Relaxed structures from a DFT study of an adatom of C on free-standing monolayer InSe

They can include metastable forms and reference structures, such as a clean host or a free molecule. Learned potentials proposed many of the starting structures, and made any amorphous part.

A slab (CIn72Se72, charge -2), relaxed in r2SCAN+rVV10:
145
Lattice="24.0428 0 0 -12.0214 20.8217 0 0 0 21" pbc="T T F"
Se 8.016 2.308 6.993
Se 12.024 2.321 6.985
Se 16.031 2.322 6.988
Se 20.039 2.315 7.005
Se 2.001 5.739 7.021
Se -2.003 5.761 7.022
Se 6.014 5.768 7.008
Se 10.022 5.791 7.005
Se 14.026 5.801 6.999
Se 18.03 5.792 7.008
Se 0.001 9.223 7.012
Se 4.007 9.224 7.008
Se -4.013 9.251 7.014
Se 8.025 9.253 7.011
Se 12.028 9.276 7.01
Se 16.024 9.276 7.011
Se -6.02 12.738 7.016
Se -1.998 12.705 6.997
Se 2.005 12.701 7.002
Se 6.009 12.706 6.993
Se 10.033 12.74 7.017
Se 14.026 12.766 7.018
Se -7.997 16.231 6.966
Se -4.002 16.19 7.005
Se 0.003 16.179 6.996
Se 4.008 16.181 6.997
Se 8.011 16.194 7.001
Se 12.002 16.231 6.962
Se -6.037 19.667 7.03
Se -1.999 19.657 6.99
Se 2.005 19.655 6.972
Se 6.009 19.657 6.986
Se -0.002 2.223 7.111
Se 4.002 2.254 7.072
Se 10.071 19.687 7.084
Se -10.048 19.739 7.16
In 0.002 20.818 8.249
In 4.01 20.817 8.248
In -1.978 3.432 8.31
In 1.997 3.412 8.328
In 5.99 3.435 8.286
In 10.007 3.463 8.266
In 14.027 3.477 8.261
In 18.046 3.465 8.274
In -3.996 6.93 8.288
In 0.01 6.9 8.295
In 3.998 6.899 8.286
In 8.005 6.932 8.282
In 12.021 6.959 8.276
In 16.031 6.959 8.278
In -6.011 10.432 8.287
In -1.998 10.395 8.279
In 2.005 10.384 8.279
In 6.008 10.396 8.274
In 10.022 10.434 8.287
In 14.026 10.46 8.284
In -4.002 13.883 8.273
In 0.001 13.866 8.271
In 4.011 13.867 8.27
In 8.012 13.886 8.27
In -8.016 13.966 8.283
In 12.027 13.971 8.285
In -2.007 17.346 8.273
In 2.006 17.346 8.261
In 6.019 17.349 8.274
In -6.022 17.363 8.295
In 10.03 17.363 8.3
In -4.032 20.804 8.264
In 8.034 20.807 8.27
In -10.023 17.359 8.361
In -8.015 20.784 8.533
In 12.026 20.784 8.67
In 10.011 3.468 11.05
In 14.026 3.483 11.044
In 2.006 17.344 11.046
In -3.98 20.808 11.044
In 0.019 20.819 11.031
In 3.993 20.819 11.03
In 7.987 20.812 11.046
In 1.992 3.358 11.112
In 5.978 3.391 11.065
In 22.073 3.392 11.092
In 18.042 3.469 11.058
In -3.994 6.929 11.072
In 0.013 6.882 11.082
In 3.998 6.882 11.072
In 8.002 6.927 11.067
In 12.022 6.968 11.059
In 16.029 6.968 11.061
In -1.994 10.385 11.063
In 2.006 10.375 11.063
In 6.005 10.386 11.058
In -6.018 10.451 11.07
In 10.03 10.456 11.07
In 14.025 10.482 11.068
In -3.996 13.868 11.056
In 0.003 13.861 11.056
In 4.011 13.861 11.055
In 8.007 13.87 11.053
In -8.042 14.035 11.072
In 12.058 14.055 11.074
In -5.991 17.347 11.092
In -1.998 17.346 11.059
In 6.013 17.347 11.06
In 9.999 17.356 11.093
In -9.997 17.957 11.122
In -8.171 20.398 11.403
In 12.179 20.434 11.598
Se 4.021 2.206 12.322
Se 8.037 2.303 12.332
Se 12.031 2.315 12.311
Se 16.018 2.314 12.312
Se 20.008 2.303 12.348
Se 6.017 5.745 12.334
Se -2.011 5.756 12.345
Se 10.029 5.788 12.327
Se 14.025 5.797 12.326
Se 18.021 5.791 12.332
Se 0.004 9.22 12.337
Se 4.01 9.218 12.332
Se -4.016 9.259 12.333
Se 8.027 9.257 12.328
Se 12.032 9.281 12.336
Se 16.019 9.283 12.336
Se -1.991 12.697 12.334
Se 2.007 12.698 12.327
Se 6.004 12.695 12.332
Se -6.033 12.771 12.32
Se 10.049 12.778 12.315
Se 14.025 12.793 12.33
Se -3.966 16.156 12.34
Se 0.014 16.176 12.323
Se 3.998 16.175 12.321
Se 7.977 16.151 12.342
Se -8.07 16.332 12.327
Se 12.095 16.357 12.326
Se -1.946 19.662 12.32
Se 2.005 19.658 12.318
Se 5.953 19.662 12.322
Se -0.014 2.274 12.405
Se 2.01 5.734 12.354
Se -5.807 19.597 12.429
Se 9.777 19.58 12.451
C -11.084 20.281 13.736
Se -9.374 20.221 14.038

A slab (CIn72Se72, net moment 2 μB), relaxed in r2SCAN+rVV10:
145
Lattice="24.0428 0 0 -12.0214 20.8217 0 0 0 21" pbc="T T F"
Se 0.003 2.313 7.12
Se 4.016 2.31 7.241
Se 20.027 2.309 7.234
Se -2.004 5.794 7.236
Se 2.006 5.793 7.239
Se -10.011 19.658 7.24
Se 6.003 19.659 7.25
Se 10.012 19.658 7.24
Se 8.015 2.317 7.277
Se 12.02 2.319 7.285
Se 16.027 2.317 7.272
Se 6.016 5.788 7.272
Se 10.019 5.787 7.296
Se 14.022 5.788 7.293
Se 18.027 5.788 7.266
Se -4.011 9.255 7.277
Se 0 9.265 7.253
Se 4.011 9.254 7.28
Se 8.018 9.255 7.298
Se 12.021 9.255 7.306
Se 16.025 9.256 7.296
Se -6.015 12.723 7.289
Se -2.005 12.727 7.275
Se 2.006 12.726 7.275
Se 6.015 12.722 7.29
Se 10.02 12.722 7.299
Se 14.023 12.722 7.299
Se -8.017 16.191 7.279
Se -4.007 16.192 7.274
Se 0 16.194 7.275
Se 4.007 16.191 7.273
Se 8.017 16.191 7.279
Se 12.022 16.188 7.274
Se -6.003 19.66 7.252
Se -2.002 19.665 7.272
Se 2.001 19.665 7.27
In 0.001 0.036 8.465
In 8.012 -0.002 8.541
In 16.031 -0.002 8.538
In -1.972 3.452 8.456
In 1.973 3.453 8.466
In 6.002 3.471 8.541
In 18.041 3.471 8.533
In -4.003 6.932 8.537
In 0 6.946 8.517
In 4.003 6.932 8.541
In -2.001 10.41 8.543
In 2.001 10.41 8.544
In -10.022 17.359 8.542
In -6.01 17.355 8.543
In -2.004 17.352 8.548
In 2.004 17.352 8.548
In 6.01 17.355 8.542
In 10.023 17.359 8.542
In -8.01 20.818 8.519
In 8.01 20.819 8.515
In 12.021 0 8.55
In 10.015 3.469 8.564
In 14.028 3.47 8.56
In 8.011 6.939 8.568
In 12.021 6.94 8.577
In 16.032 6.939 8.563
In -6.009 10.409 8.565
In 6.009 10.409 8.567
In 10.017 10.411 8.58
In 14.026 10.411 8.579
In -8.015 13.884 8.567
In -4.007 13.881 8.554
In 0 13.88 8.55
In 4.007 13.881 8.554
In 8.015 13.884 8.567
In 12.021 13.885 8.57
In 4.001 0.004 11.303
In 8.005 0 11.326
In 12.021 0 11.335
In 16.037 0 11.323
In 20.042 0.004 11.299
In -0.001 0.169 11.261
In -1.859 3.388 11.253
In 1.857 3.387 11.261
In 5.963 3.468 11.326
In 10.005 3.467 11.349
In 14.038 3.468 11.345
In 18.08 3.468 11.318
In -3.982 6.901 11.322
In -0.001 6.935 11.301
In 3.981 6.9 11.326
In 16.039 6.935 11.348
In -6.002 10.401 11.35
In -1.999 10.404 11.328
In 1.998 10.403 11.329
In -4.007 13.882 11.339
In 0 13.879 11.336
In 4.007 13.882 11.339
In -10.039 17.395 11.327
In -6.015 17.36 11.328
In -2.006 17.353 11.334
In 2.006 17.353 11.333
In 6.015 17.36 11.327
In 10.041 17.395 11.327
In 8.003 6.934 11.353
In 12.021 6.938 11.362
In 6.002 10.401 11.352
In 10.015 10.413 11.365
In 14.028 10.413 11.364
In -8.018 13.894 11.352
In 8.018 13.894 11.352
In 12.022 13.894 11.356
C -0.002 2.315 12.074
Se 3.921 2.321 12.557
Se 7.979 2.313 12.6
Se 12.023 2.312 12.613
Se 16.066 2.314 12.594
Se 20.121 2.322 12.552
Se -1.968 5.706 12.554
Se 1.965 5.707 12.558
Se 5.991 5.772 12.615
Se 10.01 5.779 12.628
Se 14.034 5.779 12.626
Se 18.051 5.772 12.608
Se -3.989 9.222 12.599
Se -0.001 9.235 12.601
Se 3.989 9.222 12.601
Se 8.006 9.249 12.63
Se 16.037 9.248 12.628
Se 12.022 9.253 12.637
Se -6.009 12.725 12.617
Se -2.003 12.717 12.609
Se 2.003 12.717 12.609
Se 6.009 12.725 12.617
Se 10.018 12.734 12.631
Se 14.025 12.733 12.631
Se -8.032 16.227 12.601
Se -4.013 16.2 12.607
Se 0 16.196 12.608
Se 4.014 16.2 12.607
Se 8.032 16.227 12.601
Se 12.022 16.218 12.616
Se -10.067 19.737 12.558
Se -6.027 19.675 12.599
Se -2.01 19.669 12.606
Se 2.011 19.67 12.604
Se 6.027 19.676 12.597
Se 10.065 19.738 12.557
Se -0.013 2.322 13.88

A slab (CIn72Se72, net moment 2 μB), relaxed in HSE06:
145
Lattice="24.2335 0 0 -12.1167 20.9868 0 0 0 21" pbc="T T F"
Se 0.002 2.331 7.122
Se 4.043 2.33 7.248
Se 20.189 2.329 7.243
Se -2.02 5.836 7.244
Se 2.021 5.834 7.246
Se -10.093 19.817 7.247
Se 10.094 19.817 7.246
Se 8.078 2.335 7.279
Se 12.117 2.335 7.286
Se 16.156 2.335 7.277
Se 6.063 5.832 7.273
Se 10.099 5.832 7.293
Se 14.135 5.832 7.292
Se 18.171 5.832 7.27
Se -4.041 9.327 7.279
Se 0.001 9.337 7.257
Se 4.042 9.326 7.281
Se 8.081 9.328 7.295
Se 12.117 9.328 7.301
Se 16.154 9.328 7.294
Se -6.061 12.824 7.289
Se -2.021 12.827 7.276
Se 2.021 12.827 7.276
Se 6.062 12.823 7.289
Se 10.099 12.823 7.295
Se 14.136 12.824 7.295
Se -8.08 16.321 7.281
Se -4.038 16.321 7.277
Se 0 16.323 7.278
Se 4.038 16.321 7.276
Se 8.081 16.321 7.28
Se 12.118 16.318 7.274
Se -6.051 19.816 7.258
Se -2.017 19.821 7.275
Se 2.017 19.821 7.275
Se 6.051 19.816 7.256
In -1.984 3.477 8.445
In 0 0.04 8.452
In 8.076 -0.002 8.524
In 12.117 0 8.532
In 1.985 3.478 8.454
In 6.049 3.498 8.521
In 10.095 3.497 8.541
In 14.139 3.497 8.54
In 18.185 3.498 8.518
In -4.034 6.987 8.519
In 0.001 7 8.499
In 4.035 6.987 8.521
In 8.075 6.994 8.543
In 16.159 6.994 8.541
In -6.056 10.492 8.542
In -2.016 10.493 8.524
In 2.017 10.493 8.524
In 6.057 10.492 8.543
In -8.078 13.994 8.544
In -4.038 13.991 8.534
In 0 13.991 8.53
In 4.039 13.991 8.534
In 8.079 13.994 8.543
In 12.117 13.995 8.545
In -10.102 17.497 8.523
In -6.057 17.492 8.525
In -2.02 17.489 8.53
In 2.02 17.489 8.529
In 6.058 17.492 8.524
In 10.103 17.497 8.522
In -8.074 20.984 8.502
In 4.041 20.985 8.522
In 8.074 20.984 8.499
In 12.117 6.995 8.552
In 10.097 10.494 8.553
In 14.137 10.494 8.553
In 4.032 0.004 11.3
In 8.069 0.001 11.323
In 12.117 0 11.331
In 16.165 0 11.321
In 20.201 0.004 11.297
In -0.001 0.177 11.263
In -1.868 3.41 11.256
In 1.866 3.411 11.265
In 6.014 3.496 11.32
In 10.086 3.495 11.341
In 14.149 3.495 11.339
In 18.22 3.496 11.317
In -4.014 6.958 11.318
In 0 6.988 11.297
In 4.015 6.958 11.32
In 8.068 6.99 11.343
In 16.166 6.99 11.341
In -6.049 10.484 11.342
In -2.015 10.485 11.323
In 2.015 10.485 11.324
In 6.05 10.484 11.343
In -8.081 14.003 11.343
In -4.039 13.991 11.333
In 0 13.988 11.33
In 4.039 13.991 11.333
In 8.082 14.003 11.343
In 12.117 14.003 11.344
In -10.117 17.529 11.322
In -6.063 17.497 11.325
In -2.022 17.491 11.329
In 2.022 17.491 11.329
In 6.063 17.497 11.323
In 10.118 17.529 11.32
In 12.117 6.993 11.351
In 10.095 10.495 11.353
In 14.139 10.495 11.352
C -0.002 2.332 12.079
Se 3.957 2.34 12.531
Se 20.278 2.339 12.527
Se -1.983 5.753 12.527
Se 1.984 5.756 12.531
Se -10.145 19.89 12.532
Se 10.143 19.889 12.53
Se 8.045 2.333 12.574
Se 12.118 2.332 12.586
Se 16.19 2.333 12.571
Se 6.041 5.82 12.585
Se 10.091 5.826 12.597
Se 14.144 5.826 12.595
Se 18.194 5.819 12.583
Se -4.023 9.297 12.573
Se 0 9.308 12.573
Se 4.023 9.298 12.574
Se 8.072 9.323 12.598
Se 12.117 9.327 12.603
Se 16.163 9.322 12.597
Se -6.058 12.825 12.588
Se -2.019 12.817 12.581
Se 2.02 12.817 12.581
Se 6.058 12.825 12.588
Se 10.098 12.833 12.598
Se 14.136 12.833 12.598
Se -4.045 16.327 12.581
Se 0.001 16.323 12.58
Se 4.046 16.327 12.581
Se 12.117 16.344 12.586
Se -8.095 16.352 12.575
Se 8.096 16.352 12.574
Se -6.074 19.831 12.574
Se -2.025 19.825 12.58
Se 2.027 19.825 12.579
Se 6.074 19.831 12.572
Se -0.011 2.336 13.878

A slab (CIn72Se72, charge +2), relaxed in HSE06:
145
Lattice="24.2335 0 0 -12.1167 20.9868 0 0 0 21" pbc="T T F"
Se -9.89 19.695 7.542
Se -0.023 2.388 7.721
Se 10.032 19.803 7.722
Se -8.009 16.256 7.823
Se -5.972 19.784 7.824
Se 4.021 2.337 7.905
Se 8.056 2.336 7.903
Se 12.077 2.335 7.904
Se 16.093 2.34 7.876
Se 20.122 2.367 7.862
Se -2.036 5.842 7.9
Se 6.035 5.832 7.948
Se 10.058 5.843 7.934
Se 14.089 5.85 7.907
Se 18.13 5.87 7.876
Se -4.036 9.317 7.914
Se 0.011 9.309 7.933
Se 12.08 9.344 7.934
Se 16.127 9.35 7.905
Se -6.034 12.794 7.885
Se -1.989 12.796 7.916
Se 10.078 12.834 7.947
Se 14.115 12.832 7.903
Se -3.981 16.282 7.871
Se 0.035 16.3 7.915
Se 4.054 16.312 7.933
Se 12.096 16.327 7.909
Se -1.986 19.804 7.884
Se 2.024 19.813 7.914
Se 6.032 19.818 7.9
Se 2.004 5.792 7.993
Se 4.036 9.305 7.981
Se 8.054 9.334 7.97
Se 2.043 12.804 7.95
Se 6.07 12.828 7.982
Se 8.097 16.345 7.997
In -11.976 20.899 8.514
In 20.183 0.02 9.031
In 22.185 3.487 9.034
In -10.019 17.457 9.005
In -8.016 20.926 9.004
In 1.968 3.428 9.131
In 18.071 3.551 9.111
In 16.179 13.947 9.129
In -4.016 13.961 9.149
In -6.003 17.449 9.089
In -1.989 17.473 9.149
In 10.126 17.561 9.134
In -3.994 20.978 9.129
In 12.118 0.004 9.16
In 16.126 0.026 9.156
In 6.061 3.499 9.177
In 10.07 3.507 9.172
In 14.078 3.52 9.153
In -0.024 7.001 9.19
In 4.037 6.982 9.232
In 8.055 7 9.213
In 12.077 7.012 9.183
In 16.101 7.025 9.153
In 20.151 6.998 9.155
In -2.015 10.477 9.18
In 2.016 10.483 9.216
In 6.047 10.493 9.239
In 10.076 10.5 9.213
In 14.108 10.503 9.172
In 18.166 10.48 9.16
In 0.015 13.975 9.185
In 4.039 13.989 9.217
In 8.083 13.987 9.233
In 12.11 13.978 9.179
In 2.029 17.482 9.18
In 6.035 17.497 9.191
In -11.557 20.651 11.249
In 19.963 0.176 11.831
In 21.941 3.597 11.834
In -9.986 17.394 11.82
In -7.945 20.926 11.819
In 17.985 3.6 11.907
In -8.05 13.94 11.929
In -5.996 17.446 11.889
In -1.989 17.474 11.95
In -3.987 20.978 11.928
In 12.113 0.007 11.961
In 16.099 0.04 11.961
In 1.929 3.342 11.969
In 6.038 3.488 11.978
In 10.056 3.506 11.975
In 14.052 3.528 11.956
In 4.01 6.941 12.033
In -0.037 6.974 11.982
In 8.044 6.995 12.017
In 12.068 7.017 11.985
In 16.081 7.043 11.956
In 20.125 7.013 11.961
In -2.016 10.471 11.982
In 2.01 10.474 12.017
In 6.042 10.494 12.043
In 10.074 10.511 12.017
In 14.102 10.515 11.975
In 18.161 10.483 11.961
In -4.017 13.961 11.95
In 0.014 13.975 11.986
In 4.044 13.997 12.017
In 8.103 14.03 12.034
In 12.108 14.003 11.98
In 2.033 17.486 11.982
In 6.051 17.519 11.983
In 10.178 17.636 11.973
C 23.454 0.435 12.772
Se -9.979 19.747 13.073
Se 3.983 2.221 13.162
Se 8.042 2.302 13.219
Se 12.072 2.332 13.225
Se 16.078 2.363 13.22
Se 20.031 2.418 13.165
Se 1.928 5.666 13.211
Se -2.074 5.787 13.222
Se 10.067 5.825 13.25
Se 14.094 5.847 13.224
Se 18.103 5.87 13.22
Se -4.052 9.312 13.229
Se 16.126 9.356 13.226
Se -6.043 12.809 13.213
Se -2.011 12.802 13.23
Se 14.138 12.861 13.22
Se -8.027 16.293 13.15
Se -4.014 16.301 13.192
Se 0.018 16.316 13.229
Se 12.178 16.417 13.163
Se 8.165 16.47 13.21
Se -6.013 19.781 13.15
Se -2.004 19.805 13.213
Se 2.019 19.829 13.229
Se 6.062 19.878 13.222
Se 6.028 5.786 13.278
Se -0.014 9.279 13.259
Se 4.011 9.282 13.277
Se 8.065 9.327 13.28
Se 12.099 9.345 13.25
Se 2.026 12.813 13.261
Se 6.077 12.859 13.278
Se 10.113 12.862 13.278
Se 4.066 16.347 13.26
Se -0.411 2.108 13.457
Se 10.07 20.27 13.458

A slab (CIn72Se72, charge +2), relaxed in HSE06:
145
Lattice="24.2335 0 0 -12.1167 20.9868 0 0 0 21" pbc="T T F"
Se -5.978 19.763 7.439
Se 8.108 2.311 7.538
Se 3.987 2.351 7.541
Se -8.054 16.29 7.536
Se -10.152 19.838 7.534
Se -0.035 2.34 7.64
Se 12.111 2.325 7.582
Se 16.133 2.322 7.583
Se 20.152 2.32 7.571
Se 2.001 5.826 7.625
Se 10.087 5.83 7.598
Se 14.118 5.828 7.589
Se 18.153 5.831 7.583
Se -2.039 5.855 7.572
Se 6.047 5.866 7.584
Se -4.052 9.335 7.583
Se -0.002 9.317 7.608
Se 4.032 9.319 7.616
Se 8.07 9.324 7.616
Se 12.101 9.325 7.604
Se 16.138 9.326 7.588
Se -6.065 12.816 7.58
Se -2.009 12.806 7.584
Se 2.026 12.808 7.604
Se 6.057 12.814 7.613
Se 10.086 12.816 7.615
Se 14.121 12.816 7.596
Se -4.008 16.288 7.556
Se 0.021 16.3 7.583
Se 4.047 16.309 7.604
Se 8.071 16.316 7.614
Se 12.069 16.296 7.582
Se -1.985 19.795 7.557
Se 2.031 19.804 7.584
Se 6.057 19.811 7.608
Se 10.082 19.823 7.626
In -8.011 20.932 8.58
In 6.063 3.489 8.66
In 14.136 17.471 8.656
In 24.199 0.006 8.847
In 1.985 3.509 8.846
In 10.115 3.501 8.834
In 14.128 3.499 8.843
In 18.137 3.503 8.837
In 22.12 3.541 8.823
In 16.137 6.995 8.844
In 20.161 7.009 8.837
In 18.16 10.482 8.841
In -4.029 13.959 8.828
In 16.152 13.956 8.832
In -6.021 17.457 8.77
In -1.993 17.462 8.822
In -4.003 20.953 8.771
In 0.023 20.977 8.83
In 16.148 -0.002 8.85
In 20.159 0.015 8.869
In -0.04 7.002 8.869
In 4.02 7.007 8.867
In 8.089 7.002 8.861
In 12.117 6.995 8.856
In -2.032 10.484 8.85
In 2.009 10.49 8.87
In 6.051 10.492 8.872
In 10.092 10.485 8.871
In 14.127 10.476 8.855
In 0.005 13.974 8.85
In 4.036 13.982 8.867
In 8.066 13.982 8.871
In 12.106 13.959 8.86
In 2.027 17.477 8.85
In 6.047 17.483 8.869
In 10.068 17.482 8.866
In -7.813 20.813 11.354
In 6.371 3.651 11.455
In 14.151 17.127 11.451
In 10.14 3.502 11.643
In 14.125 3.501 11.644
In 18.116 3.509 11.639
In 22.06 3.575 11.613
In 16.132 6.998 11.646
In 20.146 7.024 11.639
In 18.156 10.484 11.643
In 16.164 13.935 11.641
In -4.025 13.958 11.628
In -6.006 17.429 11.575
In -1.995 17.463 11.623
In -3.972 20.955 11.577
In 0.026 20.974 11.629
In 16.142 -0.001 11.652
In 20.143 0.019 11.673
In 24.055 0.111 11.655
In 1.821 3.586 11.655
In -0.052 7.015 11.674
In 4.018 6.994 11.664
In 8.101 7.014 11.669
In 12.118 6.996 11.658
In -2.036 10.489 11.652
In 2.01 10.487 11.671
In 6.046 10.491 11.672
In 10.094 10.484 11.673
In 14.127 10.475 11.657
In 12.102 13.945 11.668
In 0.003 13.975 11.652
In 4.034 13.983 11.667
In 8.064 13.986 11.671
In 2.026 17.477 11.652
In 6.05 17.483 11.67
In 10.079 17.491 11.663
Se 3.771 1.996 12.919
Se 8.063 2.296 12.877
Se 12.108 2.313 12.903
Se 16.123 2.328 12.91
Se 20.128 2.35 12.917
Se -0.17 2.419 12.916
Se 6.045 5.774 12.908
Se 10.093 5.813 12.917
Se 14.123 5.824 12.912
Se 18.148 5.834 12.899
Se -2.078 5.862 12.917
Se -4.063 9.341 12.91
Se -0.017 9.33 12.925
Se 4.033 9.305 12.928
Se 8.067 9.318 12.934
Se 12.11 9.32 12.925
Se 16.144 9.325 12.911
Se -6.057 12.826 12.902
Se -2.022 12.817 12.908
Se 2.016 12.815 12.922
Se 6.054 12.817 12.93
Se 10.09 12.823 12.933
Se 14.138 12.82 12.916
Se -8.064 16.338 12.874
Se -4.03 16.3 12.873
Se 0.001 16.311 12.902
Se 4.037 16.315 12.922
Se 8.086 16.323 12.927
Se 12.15 16.347 12.906
Se -5.983 19.765 12.857
Se -2.006 19.807 12.874
Se 2.016 19.81 12.908
Se 6.04 19.817 12.924
Se 10.069 19.819 12.947
Se -9.951 20.203 12.933
Se 1.996 5.841 12.951
C 2.264 1.017 13.561

A slab (CIn72Se72, charge +1, net moment 1 μB), relaxed in HSE06:
145
Lattice="24.2335 0 0 -12.1167 20.9868 0 0 0 21" pbc="T T F"
Se 4.116 2.307 7.311
Se -0.011 2.396 7.264
Se -9.992 19.785 7.278
Se 8.111 2.328 7.382
Se 12.119 2.332 7.412
Se 16.132 2.33 7.419
Se 2.02 5.896 7.366
Se 6.07 5.851 7.4
Se 10.096 5.851 7.422
Se 14.124 5.851 7.438
Se 18.159 5.863 7.429
Se -0.001 9.319 7.447
Se -6.045 12.81 7.448
Se -8.044 16.302 7.406
Se -3.999 16.29 7.42
Se 0.03 16.302 7.45
Se -5.985 19.788 7.358
Se -1.979 19.799 7.408
Se 10.09 19.856 7.443
Se -2.033 5.781 7.54
Se -4.034 9.303 7.477
Se 4.052 9.342 7.456
Se 8.079 9.357 7.456
Se 12.107 9.359 7.451
Se 16.145 9.352 7.452
Se -2.001 12.797 7.457
Se 2.037 12.816 7.463
Se 6.077 12.847 7.487
Se 14.128 12.849 7.454
Se 10.095 12.857 7.477
Se 4.06 16.322 7.474
Se 12.107 16.347 7.458
Se 8.102 16.364 7.531
Se 2.04 19.811 7.451
Se 6.068 19.832 7.497
Se 20.199 2.344 7.595
In 0.123 0.039 8.431
In 2.075 3.511 8.46
In 6.097 3.505 8.619
In -10.052 17.496 8.63
In -6.016 17.473 8.649
In -7.999 20.965 8.586
In -3.997 20.981 8.638
In 12.126 0.004 8.677
In 16.141 0.021 8.714
In -1.925 3.442 8.74
In 10.104 3.511 8.66
In 14.113 3.513 8.677
In 18.092 3.551 8.684
In 0.012 7.003 8.703
In 4.053 6.997 8.674
In 8.08 7.012 8.682
In 12.102 7.02 8.691
In 16.132 7.022 8.698
In 20.163 6.987 8.742
In -6.058 10.489 8.714
In -2.012 10.477 8.723
In 2.021 10.484 8.711
In 6.063 10.505 8.727
In 10.094 10.516 8.72
In 14.126 10.516 8.708
In -8.061 13.987 8.694
In -4.02 13.972 8.699
In 0.012 13.974 8.713
In 4.042 13.989 8.732
In 12.12 14.01 8.722
In -1.995 17.475 8.682
In 2.029 17.482 8.716
In 10.134 17.546 8.725
In 8.087 14.008 8.753
In 6.046 17.497 8.751
In 8.084 20.964 8.751
In 0.471 0.427 11.174
In 2.015 3.242 11.291
In 6.087 3.501 11.418
In -10.057 17.53 11.427
In -6.016 17.47 11.449
In -7.947 20.958 11.392
In -3.997 20.982 11.438
In 12.1 0.005 11.476
In 16.074 0.027 11.515
In 19.983 0.044 11.547
In 10.08 3.512 11.46
In 14.063 3.522 11.478
In 17.964 3.591 11.463
In 0.003 6.932 11.494
In 4.004 6.904 11.474
In 8.064 7.007 11.483
In 12.085 7.025 11.49
In 16.107 7.04 11.5
In 20.143 6.981 11.54
In -2.008 10.452 11.523
In 2.012 10.453 11.511
In 6.042 10.474 11.528
In 10.086 10.52 11.522
In 14.117 10.527 11.509
In 18.169 10.495 11.515
In -8.067 14.003 11.494
In -4.02 13.966 11.498
In 0.007 13.962 11.513
In 4.032 13.973 11.531
In 12.121 14.028 11.523
In -2.004 17.472 11.482
In 2.015 17.475 11.516
In 6.029 17.491 11.547
In 10.158 17.565 11.535
In 22.157 3.456 11.586
In 8.085 14.015 11.553
Se 4.072 2.295 12.643
Se 1.971 5.571 12.619
Se -10.032 19.898 12.622
C 23.096 0.333 12.671
Se 8.073 2.322 12.7
Se 12.072 2.335 12.736
Se 19.982 2.401 12.696
Se 6.05 5.799 12.719
Se 10.076 5.833 12.734
Se 14.097 5.848 12.741
Se 4.017 9.243 12.743
Se -4.022 16.306 12.735
Se -8.064 16.359 12.709
Se -5.995 19.8 12.704
Se -2.015 19.81 12.729
Se 16.051 2.353 12.776
Se -2.033 5.794 12.779
Se 18.102 5.861 12.79
Se -4.047 9.312 12.777
Se 0.009 9.252 12.768
Se 8.074 9.325 12.766
Se 12.105 9.349 12.762
Se 16.131 9.357 12.766
Se -6.056 12.832 12.757
Se -2.011 12.79 12.764
Se 2.019 12.784 12.772
Se 6.061 12.821 12.784
Se 10.111 12.858 12.79
Se 14.14 12.863 12.764
Se -0.001 16.301 12.758
Se 4.028 16.307 12.793
Se 8.117 16.402 12.773
Se 12.173 16.398 12.754
Se 1.977 19.815 12.763
Se 5.947 19.822 12.83
Se 9.876 19.86 13.11
Se 22.966 1.781 13.736
